Relaxed structures from a DFT study of an adlayer of vtms on Al-terminated θ-CuAl2(001)

They can include metastable forms and reference structures, such as a clean host or a free molecule. Learned potentials proposed many of the starting structures, and made any amorphous part.

A slab (Al80C25Cu30H60Si5), relaxed in rev-vdW-DF2 with the first 60 atoms held:
200
Lattice="13.5152 0 0 0 13.5152 0 0 0 27.5" pbc="T T F"
Al 2.275 0.068 6
Al 5.474 0.428 6
Al 13.447 2.275 6
Al 3.131 2.635 6
Al 7.681 2.771 6
Al 10.88 3.131 6
Al 5.338 4.978 6
Al 8.537 5.338 6
Al 13.087 5.474 6
Al 2.771 5.834 6
Al 10.744 7.681 6
Al 0.428 8.041 6
Al 4.978 8.177 6
Al 8.177 8.537 6
Al 2.635 10.384 6
Al 5.834 10.744 6
Al 10.384 10.88 6
Al 0.068 11.24 6
Al 8.041 13.087 6
Al 11.24 13.447 6
Cu 0 0 7.218
Cu 9.461 1.352 7.218
Cu 5.406 2.703 7.218
Cu 1.352 4.055 7.218
Cu 10.812 5.406 7.218
Cu 6.758 6.758 7.218
Cu 2.703 8.109 7.218
Cu 12.164 9.461 7.218
Cu 8.109 10.812 7.218
Cu 4.055 12.164 7.218
Al 3.987 0.924 8.435
Al 7.186 1.284 8.435
Al 11.736 1.419 8.435
Al 1.419 1.779 8.435
Al 9.393 3.627 8.435
Al 12.591 3.987 8.435
Al 3.627 4.122 8.435
Al 6.826 4.482 8.435
Al 1.284 6.33 8.435
Al 4.482 6.69 8.435
Al 9.033 6.826 8.435
Al 12.232 7.186 8.435
Al 6.69 9.033 8.435
Al 9.889 9.393 8.435
Al 0.924 9.529 8.435
Al 4.122 9.889 8.435
Al 12.096 11.736 8.435
Al 1.779 12.096 8.435
Al 6.33 12.232 8.435
Al 9.529 12.591 8.435
Cu 0 0 9.653
Cu 9.461 1.352 9.653
Cu 5.406 2.703 9.653
Cu 1.352 4.055 9.653
Cu 10.812 5.406 9.653
Cu 6.758 6.758 9.653
Cu 2.703 8.109 9.653
Cu 12.164 9.461 9.653
Cu 8.109 10.812 9.653
Cu 4.055 12.164 9.653
Al 2.279 0.066 10.816
Al 5.514 0.424 10.84
Al 13.404 2.305 10.826
Al 3.129 2.64 10.794
Al 7.685 2.769 10.815
Al 10.921 3.127 10.84
Al 5.295 5.008 10.826
Al 8.535 5.342 10.793
Al 13.092 5.472 10.815
Al 2.812 5.83 10.84
Al 10.7 7.711 10.826
Al 0.425 8.046 10.793
Al 4.982 8.175 10.815
Al 8.217 8.533 10.84
Al 2.591 10.414 10.826
Al 5.831 10.749 10.794
Al 10.388 10.878 10.816
Al 0.108 11.236 10.84
Al 7.997 13.117 10.826
Al 11.238 13.452 10.795
Cu 0.039 0.029 12.082
Cu 9.431 1.409 12.149
Cu 5.445 2.732 12.081
Cu 1.323 4.112 12.148
Cu 10.852 5.435 12.081
Cu 6.729 6.815 12.148
Cu 2.743 8.138 12.081
Cu 12.133 9.519 12.149
Cu 8.148 10.842 12.082
Cu 4.024 12.221 12.149
Al 3.973 1.037 13.036
Al 1.489 1.859 13.011
Al 9.379 3.74 13.036
Al 6.895 4.562 13.01
Al 1.27 6.443 13.035
Al 12.301 7.265 13.009
Al 6.676 9.146 13.036
Al 4.192 9.968 13.01
Al 12.081 11.849 13.036
Al 9.597 12.671 13.011
Al 11.736 1.392 13.105
Al 3.628 4.094 13.105
Al 9.033 6.796 13.104
Al 0.923 9.499 13.104
Al 6.329 12.203 13.105
Al 7.343 1.883 13.473
Al 12.75 4.588 13.472
Al 4.64 7.29 13.472
Al 10.045 9.993 13.474
Al 1.935 12.696 13.476
C 12.301 2.135 14.894
C 4.194 4.836 14.894
C 9.598 7.537 14.893
C 1.486 10.239 14.893
C 6.891 12.945 14.895
H 13.371 1.851 14.99
H 5.264 4.555 14.988
H 10.669 7.257 14.987
H 2.556 9.957 14.991
H 7.96 12.659 14.994
C 6.733 0.947 15.143
C 12.142 3.652 15.143
C 4.032 6.353 15.142
C 9.434 9.053 15.142
C 1.323 11.755 15.143
H 5.652 1.215 15.169
H 11.061 3.92 15.17
H 2.95 6.618 15.168
H 8.352 9.317 15.166
H 0.241 12.02 15.166
H 11.784 1.534 15.667
H 3.679 4.234 15.667
H 9.084 6.933 15.665
H 0.968 9.636 15.664
H 6.37 12.345 15.666
H 1.569 3.311 16.044
H 6.973 6.018 16.047
H 9.679 0.612 16.054
H 12.377 8.729 16.058
H 4.27 11.435 16.073
H 9.719 2.377 16.248
H 4.292 13.203 16.244
H 1.623 5.072 16.264
H 12.834 6.667 16.348
H 7.023 7.779 16.261
H 4.71 9.368 16.347
H 12.411 10.493 16.254
H 1.948 1.255 16.378
H 7.398 3.961 16.36
H 10.078 12.067 16.369
C 9.335 1.443 16.688
C 1.231 4.135 16.69
C 6.633 6.843 16.689
C 12.03 9.557 16.692
C 3.917 12.27 16.695
Si 7.458 1.515 16.789
Si 12.869 4.222 16.787
Si 4.756 6.924 16.787
Si 10.153 9.62 16.791
Si 2.039 12.322 16.793
C 1.531 0.581 17.142
H 0.437 0.703 17.14
C 6.972 3.297 17.129
H 5.88 3.435 17.128
C 12.399 6.01 17.118
H 11.309 6.16 17.114
C 4.279 8.71 17.119
H 3.188 8.854 17.115
C 9.655 11.398 17.135
H 8.562 11.529 17.132
H 9.8 1.322 17.678
H 1.693 3.996 17.679
H 7.096 6.707 17.679
H 12.495 9.436 17.683
H 4.382 12.166 17.688
H 1.905 0.919 18.122
H 12.377 2.103 18.071
H 7.353 3.635 18.107
H 4.275 4.801 18.07
H 12.781 6.349 18.095
H 9.687 7.484 18.059
H 4.661 9.051 18.095
H 1.579 10.18 18.055
H 10.031 11.736 18.115
H 6.978 12.901 18.063
C 6.831 0.463 18.224
C 12.23 3.181 18.225
C 4.122 5.879 18.224
C 9.532 8.56 18.223
C 1.424 11.255 18.223
H 5.757 0.635 18.393
H 11.155 3.356 18.385
H 3.046 6.048 18.384
H 8.456 8.723 18.391
H 0.349 11.418 18.396
H 7.365 0.739 19.148
H 10.062 8.837 19.148
H 1.958 11.529 19.147
H 12.757 3.462 19.151
H 4.647 6.162 19.15

A slab (Al80C25Cu30H60Si5), relaxed in rev-vdW-DF2 with the first 60 atoms held:
200
Lattice="13.5152 0 0 0 13.5152 0 0 0 27.5" pbc="T T F"
Al 2.275 0.068 6
Al 5.474 0.428 6
Al 13.447 2.275 6
Al 3.131 2.635 6
Al 7.681 2.771 6
Al 10.88 3.131 6
Al 5.338 4.978 6
Al 8.537 5.338 6
Al 13.087 5.474 6
Al 2.771 5.834 6
Al 10.744 7.681 6
Al 0.428 8.041 6
Al 4.978 8.177 6
Al 8.177 8.537 6
Al 2.635 10.384 6
Al 5.834 10.744 6
Al 10.384 10.88 6
Al 0.068 11.24 6
Al 8.041 13.087 6
Al 11.24 13.447 6
Cu 0 0 7.218
Cu 9.461 1.352 7.218
Cu 5.406 2.703 7.218
Cu 1.352 4.055 7.218
Cu 10.812 5.406 7.218
Cu 6.758 6.758 7.218
Cu 2.703 8.109 7.218
Cu 12.164 9.461 7.218
Cu 8.109 10.812 7.218
Cu 4.055 12.164 7.218
Al 3.987 0.924 8.435
Al 7.186 1.284 8.435
Al 11.736 1.419 8.435
Al 1.419 1.779 8.435
Al 9.393 3.627 8.435
Al 12.591 3.987 8.435
Al 3.627 4.122 8.435
Al 6.826 4.482 8.435
Al 1.284 6.33 8.435
Al 4.482 6.69 8.435
Al 9.033 6.826 8.435
Al 12.232 7.186 8.435
Al 6.69 9.033 8.435
Al 9.889 9.393 8.435
Al 0.924 9.529 8.435
Al 4.122 9.889 8.435
Al 12.096 11.736 8.435
Al 1.779 12.096 8.435
Al 6.33 12.232 8.435
Al 9.529 12.591 8.435
Cu 0 0 9.653
Cu 9.461 1.352 9.653
Cu 5.406 2.703 9.653
Cu 1.352 4.055 9.653
Cu 10.812 5.406 9.653
Cu 6.758 6.758 9.653
Cu 2.703 8.109 9.653
Cu 12.164 9.461 9.653
Cu 8.109 10.812 9.653
Cu 4.055 12.164 9.653
Al 5.277 5.026 10.739
Al 2.278 0.058 10.811
Al 5.51 0.428 10.837
Al 3.129 2.654 10.822
Al 7.684 2.787 10.813
Al 10.937 3.128 10.846
Al 8.532 5.355 10.799
Al 13.106 5.46 10.809
Al 0.441 8.02 10.788
Al 2.592 10.397 10.847
Al 5.835 10.749 10.798
Al 10.376 10.864 10.824
Al 0.103 11.213 10.846
Al 7.993 13.127 10.831
Al 11.241 13.44 10.788
Al 13.42 2.298 10.852
Al 2.744 5.874 10.887
Al 10.729 7.687 10.865
Al 4.976 8.164 10.87
Al 8.229 8.547 10.869
Cu 9.451 1.424 12.137
Cu 5.441 2.725 12.096
Cu 10.893 5.417 12.091
Cu 2.724 8.123 12.093
Cu 8.124 10.868 12.097
Cu 4.03 12.194 12.116
Cu 0.046 13.508 12.095
Cu 1.356 4.112 12.177
Cu 6.773 6.839 12.158
Cu 12.105 9.476 12.156
Al 3.968 1.011 13.021
Al 1.496 1.828 13.029
Al 9.311 3.784 12.996
Al 3.753 4.32 12.993
Al 12.509 7.186 12.976
Al 4.192 9.916 13.023
Al 12.076 11.809 13.038
Al 9.596 12.675 13.015
Al 11.731 1.329 13.133
Al 6.745 4.6 13.085
Al 9.076 6.752 13.146
Al 6.653 9.139 13.069
Al 0.894 9.458 13.132
Al 6.274 12.178 13.157
Al 7.37 1.88 13.444
Al 12.818 4.558 13.488
Al 1.6 6.356 13.512
Al 4.574 6.897 13.505
Al 10.008 9.979 13.5
Al 1.972 12.616 13.455
C 12.243 2.069 14.932
C 9.663 7.512 14.919
H 10.755 7.327 14.96
C 1.306 10.185 14.967
C 6.735 12.985 14.955
C 6.818 1.007 15.15
H 13.293 1.736 15.082
C 12.143 3.6 15.127
H 11.073 3.907 15.118
C 9.365 9.009 15.149
H 8.262 9.165 15.062
H 2.253 9.67 15.215
C 1.465 11.716 15.173
H 7.728 12.536 15.155
H 5.795 1.426 15.264
H 0.46 12.164 15.338
C 2.4 6.661 15.364
C 3.879 7.111 15.399
H 3.939 8.2 15.589
H 11.663 1.523 15.699
H 9.232 6.873 15.714
H 0.553 9.761 15.662
H 6.05 12.525 15.695
H 5.24 4.028 15.764
H 7.107 6.49 15.84
H 1.751 7.421 15.836
H 9.862 0.47 15.857
H 2.24 5.728 15.93
H 4.056 0.375 16.038
H 4.482 10.789 16.045
H 1.633 3.545 16.06
H 9.112 3.504 16.174
H 13.296 6.522 16.161
H 11.096 11.718 16.178
H 2.461 1.084 16.352
H 7.414 3.967 16.404
H 12.131 10.308 16.512
C 3.18 0.331 16.706
Si 7.748 1.479 16.727
H 3.713 4.032 16.668
C 4.746 4.407 16.675
Si 2.449 12.111 16.742
C 9.343 0.487 16.83
C 8.21 3.31 16.777
Si 12.818 4.136 16.803
Si 4.818 6.29 16.798
C 6.614 6.845 16.76
H 6.682 7.945 16.767
H 7.724 11.221 16.796
H 11.687 6.322 16.883
Si 9.752 9.698 16.883
C 11.238 10.86 16.853
C 1.055 3.476 16.996
C 12.738 6.006 16.956
C 3.874 10.891 16.961
H 9.163 12.963 17.13
H 3.516 9.887 17.238
H 1.028 2.417 17.294
H 5.253 3.954 17.542
C 8.196 10.553 17.53
H 10.028 0.933 17.569
H 7.187 6.461 17.619
H 3.519 0.634 17.71
H 8.435 3.612 17.814
H 1.605 4.021 17.78
H 7.452 9.787 17.802
H 4.546 11.237 17.765
H 13.129 6.35 17.927
H 11.457 11.255 17.858
H 9.466 7.49 18.069
H 11.176 7.989 18.061
C 10.145 8.354 18.145
H 6.385 0.003 18.219
C 6.691 1.062 18.234
H 11.783 2.307 18.176
C 11.809 3.406 18.221
H 10.772 3.774 18.217
C 1.3 11.965 18.23
H 0.491 12.712 18.177
H 5.777 1.675 18.268
H 0.83 10.97 18.276
C 4.046 6.785 18.449
H 8.408 11.14 18.439
H 2.972 6.543 18.472
H 4.149 7.868 18.624
H 7.252 1.235 19.166
H 12.261 3.686 19.186
H 10.026 8.781 19.154
H 1.845 12.124 19.174
H 4.528 6.262 19.29

A slab (Al80C25Cu30H60Si5), relaxed in rev-vdW-DF2 with the first 60 atoms held:
200
Lattice="13.5152 0 0 0 13.5152 0 0 0 27.5" pbc="T T F"
Al 2.275 0.068 6
Al 5.474 0.428 6
Al 13.447 2.275 6
Al 3.131 2.635 6
Al 7.681 2.771 6
Al 10.88 3.131 6
Al 5.338 4.978 6
Al 8.537 5.338 6
Al 13.087 5.474 6
Al 2.771 5.834 6
Al 10.744 7.681 6
Al 0.428 8.041 6
Al 4.978 8.177 6
Al 8.177 8.537 6
Al 2.635 10.384 6
Al 5.834 10.744 6
Al 10.384 10.88 6
Al 0.068 11.24 6
Al 8.041 13.087 6
Al 11.24 13.447 6
Cu 0 0 7.218
Cu 9.461 1.352 7.218
Cu 5.406 2.703 7.218
Cu 1.352 4.055 7.218
Cu 10.812 5.406 7.218
Cu 6.758 6.758 7.218
Cu 2.703 8.109 7.218
Cu 12.164 9.461 7.218
Cu 8.109 10.812 7.218
Cu 4.055 12.164 7.218
Al 3.987 0.924 8.435
Al 7.186 1.284 8.435
Al 11.736 1.419 8.435
Al 1.419 1.779 8.435
Al 9.393 3.627 8.435
Al 12.591 3.987 8.435
Al 3.627 4.122 8.435
Al 6.826 4.482 8.435
Al 1.284 6.33 8.435
Al 4.482 6.69 8.435
Al 9.033 6.826 8.435
Al 12.232 7.186 8.435
Al 6.69 9.033 8.435
Al 9.889 9.393 8.435
Al 0.924 9.529 8.435
Al 4.122 9.889 8.435
Al 12.096 11.736 8.435
Al 1.779 12.096 8.435
Al 6.33 12.232 8.435
Al 9.529 12.591 8.435
Cu 0 0 9.653
Cu 9.461 1.352 9.653
Cu 5.406 2.703 9.653
Cu 1.352 4.055 9.653
Cu 10.812 5.406 9.653
Cu 6.758 6.758 9.653
Cu 2.703 8.109 9.653
Cu 12.164 9.461 9.653
Cu 8.109 10.812 9.653
Cu 4.055 12.164 9.653
Al 2.269 0.059 10.828
Al 13.397 2.305 10.835
Al 3.129 2.639 10.807
Al 7.674 2.769 10.827
Al 10.911 3.124 10.847
Al 5.311 5.01 10.833
Al 8.544 5.349 10.815
Al 13.09 5.463 10.811
Al 2.827 5.826 10.816
Al 10.715 7.702 10.837
Al 0.425 8.03 10.775
Al 4.997 8.178 10.799
Al 8.239 8.534 10.832
Al 2.592 10.407 10.822
Al 5.829 10.75 10.778
Al 10.395 10.885 10.797
Al 0.115 11.236 10.839
Al 7.982 13.119 10.82
Al 11.236 13.46 10.79
Al 5.5 0.427 10.856
Cu 0.029 0.038 12.091
Cu 5.43 2.742 12.096
Cu 1.344 4.099 12.126
Cu 10.859 5.421 12.104
Cu 6.777 6.816 12.144
Cu 2.765 8.121 12.071
Cu 12.149 9.507 12.137
Cu 8.155 10.85 12.071
Cu 9.399 1.404 12.151
Cu 3.999 12.216 12.159
Al 3.959 1.03 13.048
Al 1.485 1.849 13.022
Al 6.897 4.556 13.029
Al 1.283 6.428 13.005
Al 12.32 7.244 13.013
Al 6.69 9.155 13.005
Al 4.199 9.961 12.997
Al 12.082 11.847 13.011
Al 9.599 12.669 12.995
Al 11.694 1.38 13.125
Al 9.374 3.726 13.054
Al 3.63 4.155 13.104
Al 0.931 9.449 13.082
Al 6.311 12.165 13.102
Al 9.068 6.808 13.154
Al 12.789 4.531 13.446
Al 4.695 7.297 13.432
Al 10.071 9.997 13.437
Al 7.31 1.854 13.504
Al 1.905 12.664 13.516
C 12.204 2.097 14.944
C 4.128 4.916 14.919
C 1.429 10.153 14.891
C 6.792 12.886 14.915
C 9.604 7.597 14.953
H 2.495 9.874 15.035
C 6.628 0.891 15.147
H 5.542 1.14 15.082
H 13.199 1.635 15.111
H 5.155 4.522 15.069
C 4.128 6.448 15.141
H 10.669 7.301 15.073
C 9.466 9.129 15.133
H 8.385 9.401 15.119
H 0.146 11.896 15.092
H 7.847 12.586 15.074
C 12.294 3.63 15.164
H 3.081 6.815 15.223
C 1.236 11.665 15.152
H 11.271 4.035 15.331
H 0.88 9.537 15.632
H 11.535 1.619 15.687
H 3.507 4.395 15.671
H 9.067 7.034 15.74
H 6.216 12.294 15.655
H 1.86 3.04 15.795
H 7.179 6.158 15.864
H 1.064 6.121 16.065
H 6.136 9.144 16.122
H 11.339 11.905 16.09
H 9.602 12.235 16.221
H 8.677 3.339 16.293
H 3.215 0.614 16.361
H 9.547 1.792 16.45
H 12.893 6.545 16.416
H 12.451 9.002 16.434
H 4.398 9.413 16.353
H 4.134 12.605 16.429
Si 13.282 4.079 16.712
C 0.215 5.91 16.737
Si 4.994 6.991 16.725
C 5.269 8.862 16.742
C 10.436 11.681 16.68
C 1.372 3.091 16.783
H 5.409 3.328 16.845
C 6.676 6.151 16.845
Si 10.107 9.822 16.772
Si 7.11 1.472 16.892
C 8.744 2.41 16.885
Si 1.727 12.182 16.913
C 3.324 13.18 16.909
H 13.362 0.36 17.003
H 1.212 2.062 17.128
H 6.601 5.107 17.175
C 11.717 8.982 17.256
H 2.08 3.568 17.481
H 11.554 7.931 17.538
C 5.734 2.569 17.571
H 7.324 6.681 17.56
H 2.842 10.054 17.705
H 10.588 12.089 17.693
C 0.308 13.153 17.693
H 4.853 1.957 17.817
H 0.51 6.226 17.751
H 5.463 9.217 17.768
H 8.083 12.836 17.792
H 9.053 2.685 17.907
H 7.902 10.07 17.935
H 3.644 13.415 17.937
H 1.098 10.033 18.047
C 1.991 10.675 18.018
H 13.034 12.451 18.003
C 7.269 0.005 18.068
C 8.84 9.53 18.138
H 12.169 9.49 18.123
H 6.336 12.936 18.105
H 11.936 2.627 18.247
C 12.256 3.681 18.244
H 3.719 5.441 18.223
C 3.946 6.519 18.221
H 2.99 7.067 18.223
H 8.597 8.461 18.24
H 11.35 4.306 18.287
H 6.049 3.09 18.489
H 0.635 0.186 18.592
H 2.191 11.015 19.048
H 7.473 0.373 19.087
H 9.225 9.88 19.109
H 12.834 3.859 19.165
H 4.469 6.752 19.162

A slab (Al80C30Cu30H72Si6), relaxed in rev-vdW-DF2 with the first 60 atoms held:
218
Lattice="13.5152 0 0 0 13.5152 0 0 0 27.5" pbc="T T F"
Al 2.275 0.068 6
Al 5.474 0.428 6
Al 13.447 2.275 6
Al 3.131 2.635 6
Al 7.681 2.771 6
Al 10.88 3.131 6
Al 5.338 4.978 6
Al 8.537 5.338 6
Al 13.087 5.474 6
Al 2.771 5.834 6
Al 10.744 7.681 6
Al 0.428 8.041 6
Al 4.978 8.177 6
Al 8.177 8.537 6
Al 2.635 10.384 6
Al 5.834 10.744 6
Al 10.384 10.88 6
Al 0.068 11.24 6
Al 8.041 13.087 6
Al 11.24 13.447 6
Cu 0 0 7.218
Cu 9.461 1.352 7.218
Cu 5.406 2.703 7.218
Cu 1.352 4.055 7.218
Cu 10.812 5.406 7.218
Cu 6.758 6.758 7.218
Cu 2.703 8.109 7.218
Cu 12.164 9.461 7.218
Cu 8.109 10.812 7.218
Cu 4.055 12.164 7.218
Al 3.987 0.924 8.435
Al 7.186 1.284 8.435
Al 11.736 1.419 8.435
Al 1.419 1.779 8.435
Al 9.393 3.627 8.435
Al 12.591 3.987 8.435
Al 3.627 4.122 8.435
Al 6.826 4.482 8.435
Al 1.284 6.33 8.435
Al 4.482 6.69 8.435
Al 9.033 6.826 8.435
Al 12.232 7.186 8.435
Al 6.69 9.033 8.435
Al 9.889 9.393 8.435
Al 0.924 9.529 8.435
Al 4.122 9.889 8.435
Al 12.096 11.736 8.435
Al 1.779 12.096 8.435
Al 6.33 12.232 8.435
Al 9.529 12.591 8.435
Cu 0 0 9.653
Cu 9.461 1.352 9.653
Cu 5.406 2.703 9.653
Cu 1.352 4.055 9.653
Cu 10.812 5.406 9.653
Cu 6.758 6.758 9.653
Cu 2.703 8.109 9.653
Cu 12.164 9.461 9.653
Cu 8.109 10.812 9.653
Cu 4.055 12.164 9.653
Al 2.579 10.387 10.744
Al 2.309 0.131 10.794
Al 13.446 2.279 10.84
Al 7.691 2.789 10.805
Al 10.944 3.132 10.812
Al 5.317 4.993 10.818
Al 2.818 5.816 10.807
Al 10.726 7.691 10.832
Al 0.408 7.986 10.757
Al 4.99 8.152 10.821
Al 8.224 8.515 10.798
Al 5.827 10.712 10.765
Al 10.423 10.93 10.804
Al 0.03 11.25 10.818
Al 11.263 13.457 10.848
Al 5.522 0.423 10.861
Al 3.157 2.647 10.856
Al 8.556 5.377 10.85
Al 13.061 5.416 10.855
Al 8.031 13.123 10.856
Cu 8.15 10.831 12.041
Cu 9.482 1.366 12.096
Cu 1.339 4.067 12.105
Cu 6.774 6.781 12.119
Cu 2.777 8.09 12.119
Cu 12.169 9.517 12.108
Cu 4.099 12.191 12.09
Cu 0.005 13.481 12.133
Cu 5.407 2.638 12.178
Cu 10.827 5.444 12.201
Al 1.581 1.755 12.946
Al 1.838 11.97 12.943
Al 11.818 1.572 13.038
Al 9.388 3.639 13.037
Al 3.684 4.244 13.019
Al 6.85 4.479 13.024
Al 1.283 6.415 13.003
Al 6.658 9.157 12.982
Al 9.851 9.323 12.96
Al 0.965 9.471 13.04
Al 4.136 9.962 13.045
Al 6.436 12.22 13.05
Al 9.744 12.531 12.956
Al 12.315 7.256 13.05
Al 4.271 0.741 13.385
Al 7.377 1.773 13.452
Al 4.722 7.303 13.489
Al 12.876 4.582 13.558
Al 8.837 6.33 13.554
Al 12.745 11.554 13.586
C 2.346 1.573 14.826
C 12.173 2.195 14.94
C 3.717 5.023 14.886
C 9.582 8.758 14.86
C 10.407 12.386 14.853
C 6.742 12.95 14.913
H 8.603 0.527 15.075
H 2.351 2.628 15.14
H 2.651 5.265 15.075
H 7.621 7.814 15.098
C 7.522 0.743 15.151
H 13.076 1.627 15.226
C 4.606 6.256 15.187
C 8.695 7.532 15.177
H 10.606 8.576 15.231
H 11.348 10.46 15.163
C 11.633 11.528 15.249
H 10.579 13.434 15.159
C 3.66 0.85 15.257
H 1.458 1.119 15.301
C 12.346 3.698 15.278
H 5.655 5.926 15.338
H 5.737 13.039 15.336
H 11.327 4.137 15.363
H 9.22 9.665 15.387
H 7.215 12.095 15.438
H 9.5 12.059 15.402
H 11.349 1.757 15.533
H 1.971 11.265 15.47
H 3.952 4.189 15.577
H 4.332 1.591 15.719
H 1.802 7.805 15.8
H 2.933 9.177 15.798
H 4.708 11.035 15.776
H 0.923 12.667 15.797
C 1.769 12.081 16.182
H 6.081 3.557 16.285
H 13.329 6.542 16.341
H 9.475 2.888 16.428
H 11.146 5.901 16.406
C 2.598 8.3 16.376
H 5.855 8.971 16.513
H 1.38 5.761 16.603
Si 3.355 13.017 16.554
H 8.244 4.691 16.716
Si 4.086 7.197 16.736
C 4.547 11.566 16.73
H 11.422 7.597 16.844
Si 7.415 1.496 16.879
H 0.024 9.72 16.948
H 2.017 3.211 16.997
Si 13.143 4.086 16.967
C 0.349 5.826 16.976
Si 9.015 7.035 16.965
C 6.107 2.836 17.117
C 10.844 6.697 17.098
H 1.44 11.591 17.11
Si 11.912 11.644 17.121
C 9.127 2.198 17.215
H 5.099 2.414 17.236
H 5.528 11.786 17.166
H 12.187 0.607 17.287
H 9.856 1.373 17.276
H 0.84 1.92 17.342
C 5.475 8.315 17.312
H 2.149 8.669 17.313
C 8.036 5.507 17.423
H 6.952 5.687 17.399
H 4.035 10.861 17.407
C 1.061 2.984 17.486
H 9.504 10.919 17.453
H 6.309 7.711 17.685
C 12.864 10.122 17.719
H 8.051 9.236 17.832
H 0.198 13.348 17.765
C 12.623 13.255 17.805
H 3.078 5.171 17.893
C 10.203 11.625 17.923
H 9.755 12.627 17.874
H 6.327 3.399 18.037
H 0.399 6.245 17.994
H 12.158 9.322 17.992
H 7.603 12.762 18.019
H 11.138 6.405 18.116
H 5.147 8.96 18.142
C 7.105 0.204 18.224
H 9.161 2.737 18.172
H 10.913 4.197 18.204
C 3.75 5.998 18.158
C 8.682 8.422 18.215
C 3.204 0.248 18.285
H 6.037 0.003 18.376
H 2.312 0.875 18.402
C 11.917 3.797 18.378
H 8.292 5.151 18.434
H 4.699 5.554 18.498
H 9.634 8.862 18.546
H 4.072 0.868 18.554
H 11.819 2.717 18.57
H 1.201 3.143 18.57
H 13.467 10.341 18.614
H 12.323 13.329 18.864
H 3.305 6.53 19.015
H 10.285 11.357 18.989
H 3.141 12.945 19.022
H 8.181 8.016 19.108
H 7.504 0.585 19.18
H 12.318 4.257 19.297
